Relaxed structures from a DFT study of an O vacancy in a stack of amorphous SiO2 between W(110) electrodes with 1.8 more O per nm²

They can include metastable forms and reference structures, such as a clean host or a free molecule. Learned potentials proposed many of the starting structures, and made any amorphous part.

A periodic cell (O87Si42W80), relaxed in r2SCAN:
209
Lattice="10.3903 0 0 -0.9665 10.9352 0 -0.2517 0.1854 28.5245" pbc="T T T"
W 4.744 1.228 0.035
W 7.146 3.404 0.01
W 1.368 10.183 0.003
W 9.169 10.761 0.036
W 9.829 2.635 0.055
W 1.875 4.666 0.087
W 6.995 6.114 0.086
W 1.545 7.5 0.07
W 9.427 8.025 0.089
W 4.079 9.54 0.072
W 3.53 0.307 2.202
W 0.9 0.944 2.216
W 8.619 1.649 2.176
W 5.97 2.366 2.217
W 3.325 3.016 2.217
W 0.649 3.668 2.218
W 8.4 4.37 2.21
W 5.712 5.071 2.204
W 3.081 5.76 2.214
W 0.424 6.404 2.231
W 8.157 7.088 2.197
W 5.484 7.815 2.221
W 2.836 8.506 2.221
W 0.182 9.157 2.24
W 7.899 9.839 2.188
W 5.247 10.56 2.25
W 7.174 3.356 4.444
W 9.594 5.411 4.429
W 4.269 6.786 4.443
W 6.7 8.824 4.438
W 7.411 0.634 4.464
W 4.759 1.312 4.471
W 2.11 1.986 4.451
W 9.832 2.665 4.47
W 4.505 4.048 4.466
W 1.862 4.72 4.456
W 6.934 6.084 4.453
W 1.629 7.455 4.459
W 9.359 8.15 4.452
W 4.023 9.532 4.469
W 1.378 10.198 4.464
W 9.112 10.881 4.451
W 3.56 0.274 6.73
W 0.889 0.957 6.721
W 8.628 1.662 6.718
W 3.315 3.017 6.712
W 0.647 3.696 6.658
W 8.377 4.377 6.695
W 5.722 5.067 6.677
W 3.041 5.753 6.728
W 0.41 6.416 6.692
W 8.15 7.134 6.655
W 5.464 7.81 6.655
W 2.822 8.484 6.687
W 0.197 9.13 6.702
W 7.926 9.886 6.673
W 5.245 10.551 6.732
W 5.961 2.337 6.756
W 4.239 6.86 8.742
W 2.003 1.991 8.831
W 7.176 3.396 8.843
W 9.629 5.378 8.787
W 6.949 6.137 8.837
W 6.709 8.8 8.8
W 9.782 2.696 8.927
W 1.843 4.725 8.885
W 9.361 8.143 8.883
W 4.094 9.482 8.946
W 1.457 10.11 8.871
W 9.133 10.779 8.876
W 4.744 1.321 9.04
W 4.455 4.008 9.033
W 7.392 0.612 9.064
W 1.619 7.47 9.191
O 2.995 0.683 10.047
O 0.417 1.474 10.35
O 6.196 4.621 10.291
O 8.215 2.473 10.469
O 3.16 4.754 10.619
O 4.527 2.663 10.732
Si 7.569 7.788 10.931
Si 6.046 9.884 10.94
O 1.426 7.39 11.128
O 9.219 7.556 11.249
O 4.411 9.658 11.42
Si 6.885 5.56 11.508
Si 3.444 3.496 11.637
Si 0.741 1.891 11.923
O 2.099 2.717 12.002
Si 8.376 3.002 12.032
O 6.925 8.896 12.012
O 7.999 4.57 12.162
Si 0.194 7.573 12.152
O 9.919 2.812 12.441
O 5.702 5.923 12.548
O 0.143 9.014 12.844
O 0.862 0.617 12.868
Si 3.85 10.022 12.912
O 2.304 10.442 12.913
O 7.441 2.167 13.017
O 4.016 3.991 13.057
O 5.625 0.386 13.377
O 0.245 6.509 13.402
Si 0.788 10.343 13.435
Si 4.879 5.182 13.717
O 4.158 8.806 13.918
Si 6.82 1.152 14.095
O 3.974 6.235 14.504
O 7.933 0.098 14.624
O 5.911 4.552 14.753
Si 0.627 6.918 14.938
O 1.996 7.781 14.935
Si 3.601 7.727 14.97
O 0.681 10.337 15.047
O 6.196 1.981 15.339
O -0.458 7.941 15.548
Si 6.207 3.494 15.907
O 0.764 5.689 15.955
Si -0.13 9.421 16.117
Si 7.533 10.951 16.141
O 7.728 3.861 16.337
O 4.153 8.062 16.441
O 8.81 10.035 16.363
O 8.919 1.499 16.539
O -0.041 3.502 16.978
Si 8.842 2.975 17.106
O 5.094 3.605 17.077
O 6.381 10.366 17.086
Si 0.95 4.738 17.238
O 2.509 4.312 17.261
O 0.734 9.342 17.472
O 5.058 0.375 18.007
Si 3.785 3.701 18.037
Si 4.336 8.222 18.052
Si 5.363 10.324 18.317
O 5.207 6.922 18.511
O 3.346 2.255 18.598
O 8.304 2.922 18.61
O 0.497 5.366 18.675
O 2.833 8.288 18.726
Si 1.504 9.233 18.881
Si 4.021 0.905 19.144
O 4.178 4.637 19.295
O 1.928 10.715 19.385
O 6.771 4.971 19.57
Si 5.331 5.727 19.601
O 6.086 10.966 19.652
Si 7.796 3.745 19.891
O 0.486 8.643 19.984
Si 0.221 4.986 20.238
O 4.885 1.172 20.495
O 9.139 4.372 20.53
O 1.378 3.947 20.721
Si 6.48 1.083 20.775
O 7.074 2.598 20.773
O 5.047 6.401 21.027
O 0.301 6.306 21.139
Si 0.273 7.887 21.397
O 4.098 8.738 22.004
O 9.248 8.304 22.066
O 6.836 0.481 22.232
Si 1.97 3.638 22.198
Si 5.103 7.467 22.227
O 2.871 2.293 22.291
O 6.646 7.891 22.4
O 1.503 8.204 22.387
O 2.334 10.672 22.542
O 2.889 4.872 22.669
O 9.236 1.507 22.807
Si 2.739 9.141 22.821
Si 8.003 8.439 23.085
O 0.691 3.429 23.186
Si 8.054 0.491 23.286
Si 2.806 1.05 23.342
O 4.543 6.734 23.54
O 7.742 9.975 23.464
O 1.232 0.933 23.784
Si 0.059 2.055 23.755
Si 3.759 5.383 23.919
O 4.894 4.313 24.35
O 2.981 8.925 24.4
O 8.338 7.649 24.46
O 7.529 1.002 24.744
O 3.728 1.22 24.667
O 7.371 3.609 24.921
O 2.769 5.671 25.142
O 9.731 2.367 25.184
Si 6.092 4.464 25.415
Si 8.14 2.309 25.478
O 6.573 6.013 25.527
Si 7.929 6.863 25.8
Si 2.562 8.866 25.939
Si 3.374 1.025 26.279
O 1.582 7.597 26.306
O 1.803 10.287 26.307
O 1.93 1.856 26.42
O 9.121 5.93 26.366
Si 2.213 5.99 26.631
O 3.906 8.586 26.84
O 5.589 3.913 26.853
O 7.95 2.317 27.12
O 7.558 7.869 27.079
O 7.299 10.585 27.358
W 1.796 2.172 28.297
W 9.411 5.512 28.26
W 7.097 0.827 28.506
W 4.271 4.341 28.484
W 4.089 6.988 28.512
W 6.463 9.082 28.502

A periodic cell (O87Si42W80), relaxed in r2SCAN:
209
Lattice="10.3903 0 0 -0.9665 10.9352 0 -0.2517 0.1854 28.5245" pbc="T T T"
W 4.735 1.24 0.043
W 7.137 3.414 0.013
W 1.359 10.195 0.009
W 9.159 10.772 0.041
W 9.818 2.646 0.058
W 1.865 4.678 0.091
W 6.986 6.124 0.091
W 1.536 7.511 0.075
W 9.418 8.036 0.094
W 4.07 9.552 0.079
W 3.521 0.319 2.209
W 0.89 0.955 2.221
W 8.609 1.66 2.181
W 5.961 2.377 2.223
W 3.315 3.028 2.223
W 0.639 3.679 2.222
W 8.391 4.381 2.214
W 5.702 5.082 2.209
W 3.071 5.772 2.219
W 0.415 6.415 2.236
W 8.147 7.1 2.202
W 5.474 7.826 2.227
W 2.826 8.518 2.227
W 0.173 9.169 2.245
W 7.889 9.85 2.194
W 5.237 10.571 2.257
W 7.164 3.368 4.449
W 9.585 5.423 4.434
W 4.259 6.798 4.448
W 6.691 8.836 4.443
W 7.402 0.645 4.47
W 4.749 1.324 4.476
W 2.1 1.998 4.457
W 9.823 2.677 4.475
W 4.495 4.06 4.471
W 1.852 4.732 4.461
W 6.924 6.095 4.458
W 1.62 7.467 4.464
W 9.35 8.162 4.457
W 4.013 9.544 4.475
W 1.368 10.21 4.47
W 9.102 10.893 4.456
W 3.551 0.286 6.736
W 0.88 0.969 6.726
W 8.618 1.674 6.724
W 3.305 3.029 6.718
W 0.637 3.708 6.663
W 8.367 4.388 6.7
W 5.712 5.079 6.682
W 3.031 5.765 6.733
W 0.4 6.428 6.697
W 8.14 7.146 6.66
W 5.454 7.821 6.661
W 2.813 8.496 6.694
W 0.188 9.141 6.708
W 7.916 9.898 6.679
W 5.235 10.563 6.737
W 5.951 2.348 6.761
W 4.227 6.873 8.748
W 1.993 2.004 8.837
W 7.165 3.408 8.848
W 9.619 5.389 8.792
W 6.937 6.146 8.841
W 6.7 8.81 8.805
W 9.772 2.708 8.932
W 1.833 4.737 8.889
W 9.351 8.154 8.889
W 1.448 10.122 8.878
W 9.124 10.791 8.881
W 4.734 1.334 9.046
W 4.446 4.02 9.038
W 4.086 9.494 8.953
W 7.383 0.625 9.07
W 1.609 7.482 9.198
O 2.984 0.697 10.055
O 6.186 4.635 10.297
O 0.405 1.484 10.355
O 8.202 2.48 10.472
O 3.155 4.774 10.621
O 4.512 2.677 10.74
Si 7.557 7.794 10.937
Si 6.045 9.897 10.944
O 1.414 7.397 11.135
O 9.208 7.564 11.248
O 4.409 9.666 11.419
Si 6.873 5.569 11.52
Si 3.428 3.515 11.641
Si 0.729 1.901 11.927
O 2.072 2.753 11.997
Si 8.355 3.002 12.038
O 6.921 8.908 12.019
O 7.984 4.571 12.169
Si 0.18 7.581 12.156
O 9.894 2.8 12.456
O 5.688 5.93 12.56
O 0.127 9.022 12.848
O 0.88 0.628 12.868
Si 3.853 10.004 12.918
O 2.307 10.423 12.92
O 7.409 2.167 13.012
O 3.996 4.003 13.065
O 5.631 0.355 13.41
O 0.22 6.514 13.405
Si 0.789 10.345 13.438
Si 4.875 5.179 13.73
O 4.163 8.77 13.903
Si 6.817 1.151 14.107
O 7.96 0.13 14.637
O 3.986 6.219 14.553
O 5.92 4.53 14.741
Si 0.615 6.924 14.939
O 1.989 7.776 14.91
Si 3.593 7.719 14.975
O 0.68 10.343 15.049
O 6.186 1.972 15.351
O -0.462 7.953 15.552
Si 6.2 3.487 15.914
O 0.76 5.706 15.968
Si -0.13 9.43 16.122
Si 7.524 10.946 16.165
O 7.715 3.849 16.357
O 4.116 8.086 16.449
O 8.815 10.049 16.379
O 8.867 1.48 16.638
O -0.034 3.484 16.906
Si 8.848 2.985 17.123
O 5.079 3.614 17.075
O 6.362 10.313 17.069
Si 0.933 4.727 17.231
O 2.497 4.324 17.278
O 0.74 9.35 17.473
O 5.055 0.376 17.999
Si 3.777 3.706 18.043
Si 4.313 8.222 18.06
Si 5.354 10.318 18.312
O 5.184 6.915 18.498
O 3.34 2.256 18.593
O 8.394 3.016 18.651
O 0.44 5.314 18.672
O 2.816 8.283 18.746
Si 1.496 9.242 18.888
Si 4.022 0.909 19.139
O 4.177 4.63 19.307
O 1.931 10.721 19.39
O 6.766 4.996 19.587
Si 5.318 5.736 19.604
O 6.093 10.982 19.63
Si 7.806 3.789 19.923
O 0.466 8.67 19.989
Si 0.208 4.988 20.255
O 4.891 1.181 20.486
O 9.116 4.43 20.618
O 1.36 3.94 20.731
Si 6.487 1.094 20.76
O 7.075 2.611 20.756
O 5.023 6.426 21.021
O 0.356 6.324 21.12
Si 0.274 7.899 21.397
O 4.092 8.756 22.012
O 9.239 8.279 22.065
O 6.848 0.492 22.215
Si 1.964 3.65 22.207
Si 5.092 7.481 22.229
O 2.872 2.31 22.303
O 6.637 7.899 22.399
O 1.492 8.236 22.395
O 2.34 10.695 22.552
O 2.879 4.89 22.67
O 9.24 1.523 22.809
Si 2.735 9.161 22.829
Si 7.997 8.441 23.084
O 0.692 3.444 23.204
Si 8.06 0.5 23.277
Si 2.806 1.068 23.353
O 7.752 9.984 23.445
O 4.537 6.744 23.541
O 1.232 0.946 23.794
Si 0.058 2.067 23.766
Si 3.75 5.396 23.922
O 4.883 4.323 24.352
O 2.976 8.939 24.407
O 8.323 7.663 24.467
O 7.528 1.003 24.737
O 3.725 1.237 24.68
O 7.357 3.61 24.922
O 2.763 5.686 25.146
O 9.721 2.374 25.192
Si 6.082 4.469 25.418
Si 8.129 2.311 25.479
O 6.566 6.017 25.529
Si 7.918 6.872 25.805
Si 2.555 8.879 25.946
Si 3.366 1.037 26.29
O 1.575 7.61 26.312
O 1.796 10.3 26.313
O 1.92 1.866 26.427
O 9.112 5.942 26.37
Si 2.206 6.002 26.637
O 3.899 8.597 26.846
O 5.578 3.922 26.857
O 7.937 2.322 27.121
O 7.546 7.877 27.085
O 7.289 10.595 27.364
W 1.786 2.184 28.304
W 9.401 5.523 28.264
W 7.088 0.838 28.511
W 4.262 4.352 28.489
W 4.079 7 28.518
W 6.453 9.093 28.507

A periodic cell (O87Si42W80), relaxed in r2SCAN:
209
Lattice="10.3903 0 0 -0.9665 10.9352 0 -0.2517 0.1854 28.5245" pbc="T T T"
W 4.733 1.229 0.045
W 7.135 3.403 0.011
W 1.356 10.187 0.009
W 9.157 10.763 0.041
W 9.815 2.636 0.058
W 1.865 4.67 0.086
W 6.984 6.115 0.091
W 1.533 7.502 0.076
W 9.417 8.027 0.094
W 4.069 9.542 0.078
W 3.518 0.309 2.209
W 0.888 0.946 2.221
W 8.608 1.65 2.181
W 5.96 2.366 2.223
W 3.313 3.019 2.221
W 0.638 3.669 2.22
W 8.389 4.371 2.213
W 5.701 5.071 2.209
W 3.07 5.762 2.218
W 0.413 6.404 2.235
W 8.146 7.089 2.202
W 5.473 7.815 2.226
W 2.824 8.508 2.226
W 0.171 9.159 2.245
W 7.887 9.84 2.194
W 5.236 10.561 2.256
W 7.163 3.357 4.449
W 9.584 5.412 4.433
W 4.258 6.787 4.448
W 6.69 8.826 4.443
W 7.401 0.635 4.469
W 4.748 1.314 4.476
W 2.099 1.988 4.457
W 9.821 2.666 4.474
W 4.494 4.049 4.47
W 1.851 4.721 4.46
W 6.923 6.085 4.458
W 1.618 7.456 4.464
W 9.349 8.152 4.456
W 4.012 9.533 4.474
W 1.366 10.2 4.47
W 9.101 10.882 4.456
W 3.55 0.275 6.736
W 0.878 0.959 6.726
W 8.617 1.664 6.724
W 3.304 3.018 6.718
W 0.636 3.697 6.663
W 8.366 4.378 6.7
W 5.711 5.069 6.682
W 3.031 5.754 6.732
W 0.399 6.418 6.696
W 8.139 7.136 6.659
W 5.453 7.811 6.66
W 2.811 8.486 6.693
W 0.187 9.131 6.707
W 7.915 9.887 6.678
W 5.234 10.553 6.737
W 5.95 2.338 6.76
W 4.226 6.862 8.746
W 1.994 1.993 8.836
W 7.164 3.398 8.849
W 9.618 5.379 8.79
W 6.937 6.137 8.84
W 6.699 8.8 8.805
W 9.771 2.698 8.932
W 1.832 4.726 8.888
W 9.351 8.145 8.889
W 1.446 10.111 8.878
W 9.122 10.782 8.881
W 4.733 1.324 9.046
W 4.447 4.009 9.038
W 4.083 9.482 8.952
W 7.382 0.614 9.066
W 1.607 7.471 9.196
O 2.985 0.685 10.055
O 6.188 4.63 10.298
O 0.405 1.475 10.355
O 8.205 2.481 10.475
O 3.156 4.765 10.619
O 4.516 2.668 10.741
Si 7.556 7.795 10.939
Si 6.038 9.893 10.942
O 1.413 7.376 11.132
O 9.208 7.576 11.252
O 4.403 9.653 11.417
Si 6.875 5.569 11.519
Si 3.432 3.507 11.64
Si 0.732 1.895 11.927
O 2.079 2.739 11.996
Si 8.363 3.009 12.038
O 6.917 8.909 12.02
O 7.995 4.579 12.164
Si 0.183 7.576 12.156
O 9.902 2.801 12.454
O 5.69 5.926 12.559
O 0.164 9.019 12.842
O 0.879 0.622 12.868
Si 3.863 10 12.921
O 2.326 10.454 12.935
O 7.417 2.183 13.021
O 3.998 3.998 13.064
O 5.681 0.33 13.398
O 0.211 6.512 13.407
Si 0.804 10.349 13.439
Si 4.876 5.175 13.729
O 4.156 8.766 13.91
Si 6.836 1.155 14.11
O 3.984 6.214 14.55
O 8 0.167 14.655
O 5.923 4.529 14.74
Si 0.604 6.922 14.941
O 1.984 7.765 14.913
Si 3.586 7.711 14.979
O 0.689 10.345 15.049
O 6.171 1.966 15.344
O -0.468 7.961 15.546
Si 6.198 3.48 15.908
O 0.741 5.708 15.974
Si -0.119 9.433 16.123
Si 7.528 10.94 16.19
O 7.718 3.829 16.347
O 8.836 10.067 16.397
O 4.104 8.072 16.456
O 8.82 1.456 16.746
O -0.026 3.457 16.862
O 6.359 10.255 17.048
Si 8.853 2.988 17.133
O 5.081 3.618 17.072
Si 0.924 4.707 17.221
O 2.493 4.322 17.272
O 0.758 9.339 17.467
O 5.069 0.382 17.98
Si 3.777 3.709 18.036
Si 4.307 8.217 18.065
Si 5.356 10.308 18.297
O 5.188 6.917 18.503
O 3.346 2.256 18.584
O 8.445 3.103 18.666
O 0.415 5.271 18.666
O 2.814 8.271 18.76
Si 1.502 9.243 18.889
Si 4.036 0.911 19.124
O 4.175 4.633 19.302
O 1.949 10.721 19.378
O 6.762 5.012 19.617
Si 5.31 5.74 19.612
O 6.106 10.984 19.604
Si 7.817 3.818 19.947
O 0.462 8.692 19.991
Si 0.207 4.983 20.259
O 4.907 1.182 20.47
Si 6.504 1.093 20.74
O 7.093 2.609 20.739
O 1.356 3.932 20.736
O 9.111 4.461 20.671
O 4.998 6.429 21.025
O 0.393 6.335 21.092
Si 0.28 7.902 21.39
O 4.095 8.762 22.02
O 9.241 8.255 22.062
O 6.865 0.486 22.195
Si 1.966 3.651 22.212
Si 5.089 7.483 22.232
O 2.879 2.315 22.309
O 6.636 7.895 22.391
O 1.492 8.244 22.394
O 2.347 10.701 22.551
O 2.878 4.895 22.669
O 9.25 1.521 22.804
Si 2.735 9.166 22.831
Si 7.998 8.431 23.077
O 0.698 3.445 23.215
Si 8.07 0.494 23.264
Si 2.811 1.07 23.356
O 7.765 9.978 23.431
O 4.541 6.746 23.548
O 1.237 0.946 23.795
Si 0.062 2.066 23.768
Si 3.752 5.398 23.921
O 4.879 4.319 24.35
O 2.971 8.938 24.409
O 8.316 7.656 24.464
O 7.533 0.992 24.724
O 3.729 1.233 24.684
O 7.35 3.596 24.918
O 2.766 5.693 25.146
O 9.719 2.368 25.191
Si 6.078 4.459 25.417
Si 8.126 2.3 25.473
O 6.565 6.006 25.529
Si 7.916 6.865 25.803
Si 2.548 8.872 25.947
Si 3.365 1.03 26.292
O 1.563 7.604 26.309
O 1.791 10.294 26.314
O 1.919 1.859 26.427
O 9.112 5.937 26.368
Si 2.183 5.993 26.627
O 3.89 8.583 26.848
O 5.574 3.913 26.856
O 7.932 2.309 27.115
O 7.542 7.868 27.084
O 7.287 10.584 27.362
W 1.784 2.175 28.303
W 9.399 5.514 28.263
W 7.087 0.828 28.509
W 4.26 4.343 28.49
W 4.078 6.989 28.52
W 6.452 9.083 28.507

A periodic cell (O88Si42W80), relaxed in HSE06:
210
Lattice="10.3903 0 0 -0.9665 10.9352 0 -0.2517 0.1854 28.5245" pbc="T T T"
W 7.15 3.406 0.03
W 4.345 6.807 0.021
W 1.368 10.18 0.023
W 4.739 1.22 0.068
W 9.819 2.632 0.072
W 1.886 4.676 0.093
W 7.004 6.112 0.103
W 1.541 7.499 0.085
W 9.426 8.017 0.109
W 4.07 9.535 0.089
W 9.164 10.764 0.057
W 3.525 0.309 2.214
W 0.896 0.943 2.227
W 8.623 1.651 2.183
W 5.97 2.363 2.231
W 3.327 3.022 2.231
W 0.649 3.672 2.215
W 8.399 4.367 2.223
W 5.717 5.072 2.219
W 3.082 5.765 2.224
W 0.428 6.404 2.246
W 8.16 7.083 2.204
W 5.484 7.813 2.23
W 2.835 8.511 2.232
W 0.182 9.155 2.25
W 7.895 9.835 2.197
W 5.246 10.56 2.258
W 7.178 3.358 4.447
W 9.598 5.413 4.43
W 4.269 6.79 4.443
W 6.704 8.825 4.441
W 7.412 0.634 4.467
W 4.761 1.313 4.473
W 2.112 1.991 4.451
W 9.834 2.666 4.477
W 4.505 4.052 4.47
W 1.863 4.721 4.459
W 6.935 6.086 4.462
W 1.632 7.456 4.463
W 9.361 8.154 4.459
W 4.023 9.533 4.472
W 1.379 10.201 4.468
W 9.115 10.883 4.452
W 3.565 0.274 6.724
W 0.894 0.959 6.718
W 8.633 1.665 6.712
W 3.317 3.018 6.705
W 0.651 3.7 6.654
W 8.376 4.379 6.696
W 5.723 5.073 6.673
W 3.04 5.758 6.73
W 0.408 6.416 6.687
W 8.15 7.136 6.654
W 5.464 7.81 6.657
W 2.825 8.486 6.681
W 0.202 9.13 6.7
W 7.931 9.894 6.672
W 5.249 10.554 6.727
W 5.967 2.342 6.752
W 4.238 6.869 8.733
W 2.008 1.988 8.816
W 7.181 3.398 8.827
W 9.632 5.382 8.777
W 6.956 6.149 8.838
W 6.71 8.809 8.786
W 9.788 2.696 8.91
W 1.851 4.733 8.867
W 9.363 8.148 8.863
W 4.102 9.487 8.935
W 1.461 10.119 8.853
W 9.134 10.786 8.869
W 4.735 1.33 9.026
W 4.458 4.007 9.019
W 7.405 0.625 9.059
W 1.614 7.477 9.214
O 3.001 0.692 10.025
O 0.435 1.486 10.324
O 6.195 4.618 10.262
O 8.222 2.456 10.439
O 3.176 4.769 10.59
O 4.523 2.673 10.703
Si 7.578 7.815 10.912
Si 6.052 9.899 10.917
O 1.402 7.395 11.128
O 9.203 7.563 11.293
O 4.417 9.679 11.392
Si 6.914 5.551 11.467
Si 3.449 3.514 11.61
Si 0.758 1.902 11.899
O 2.102 2.748 11.99
Si 8.391 3.007 11.995
O 6.918 8.907 11.991
O 8.058 4.582 12.088
Si 0.185 7.586 12.175
O 9.922 2.795 12.421
O 5.79 5.894 12.57
O 0.887 0.631 12.842
O 0.164 9.033 12.849
Si 3.867 10.065 12.879
O 2.321 10.468 12.885
O 7.428 2.236 13.001
O 4.038 4.014 13.02
O 5.64 0.434 13.318
O 0.26 6.541 13.442
Si 0.814 10.366 13.421
Si 4.884 5.201 13.703
O 4.186 8.872 13.904
Si 6.798 1.219 14.07
O 3.958 6.297 14.398
O 7.919 0.193 14.621
O 5.809 4.593 14.843
O 2.019 7.845 14.918
Si 3.619 7.773 14.921
Si 0.665 6.964 14.969
O 0.728 10.37 15.032
O 6.138 2.019 15.306
O -0.419 7.981 15.587
Si 6.109 3.496 15.956
O 0.87 5.77 16.02
Si -0.118 9.487 16.1
Si 7.541 11.03 16.123
O 8.825 10.119 16.254
O 7.609 3.871 16.432
O 4.185 8.086 16.395
O 8.892 1.564 16.59
O -0.127 3.623 16.926
O 4.992 3.518 17.12
O 6.44 10.404 17.097
Si 8.791 3.041 17.152
Si 0.926 4.776 17.286
O 2.449 4.256 17.401
O 0.67 9.475 17.498
O 5.143 0.372 18.027
Si 4.169 7.908 17.998
Si 3.713 3.561 18.12
O 4.849 6.478 18.294
Si 5.529 10.492 18.39
O 3.26 2.08 18.571
O 2.647 8.078 18.554
O 8.359 3.004 18.69
O 0.451 5.38 18.722
O 5.102 8.983 18.763
Si 1.466 9.165 18.856
Si 4.064 0.818 19.156
O 2.089 10.538 19.439
O 4.182 4.328 19.472
O 7.21 0.296 19.646
O 6.731 5.006 19.562
Si 5.212 5.571 19.584
Si 7.788 3.832 19.94
O 0.432 8.629 19.971
Si 0.201 5.022 20.291
O 4.921 1.196 20.483
O 9.093 4.495 20.607
Si 6.508 1.204 20.809
O 1.324 3.945 20.766
O 7.053 2.728 20.859
O 4.946 6.466 20.888
O 0.355 6.333 21.189
Si 0.252 7.914 21.411
O 4.077 8.735 22.031
O 9.219 8.299 22.074
O 6.826 0.546 22.245
Si 1.935 3.626 22.233
Si 5.075 7.452 22.153
O 2.845 2.29 22.322
O 6.63 7.834 22.321
O 1.466 8.286 22.393
O 2.374 10.7 22.603
O 2.851 4.852 22.717
O 9.251 1.454 22.844
Si 2.735 9.156 22.854
Si 7.948 8.405 23.062
O 0.665 3.405 23.224
Si 8.034 0.478 23.305
Si 2.81 1.063 23.39
O 7.645 9.93 23.448
O 4.571 6.675 23.46
O 1.24 0.924 23.834
Si 0.053 2.026 23.795
Si 3.76 5.377 23.93
O 4.875 4.302 24.39
O 2.964 8.895 24.429
O 8.268 7.63 24.45
O 3.729 1.252 24.711
O 7.524 0.985 24.767
O 7.348 3.59 24.952
O 9.711 2.349 25.212
O 2.811 5.745 25.162
Si 8.123 2.295 25.503
Si 6.075 4.449 25.452
O 6.557 5.995 25.566
Si 7.902 6.863 25.812
Si 2.552 8.857 25.973
Si 3.385 1.022 26.317
O 1.554 7.601 26.337
O 1.812 10.289 26.328
O 9.117 5.947 26.365
O 1.927 1.844 26.452
Si 2.147 5.981 26.619
O 5.577 3.907 26.888
O 3.892 8.557 26.87
O 7.94 2.307 27.147
O 7.548 7.865 27.101
O 7.296 10.582 27.388
W 9.408 5.523 28.236
W 1.801 2.17 28.299
W 7.095 0.82 28.521
W 4.28 4.341 28.521
W 6.468 9.085 28.516
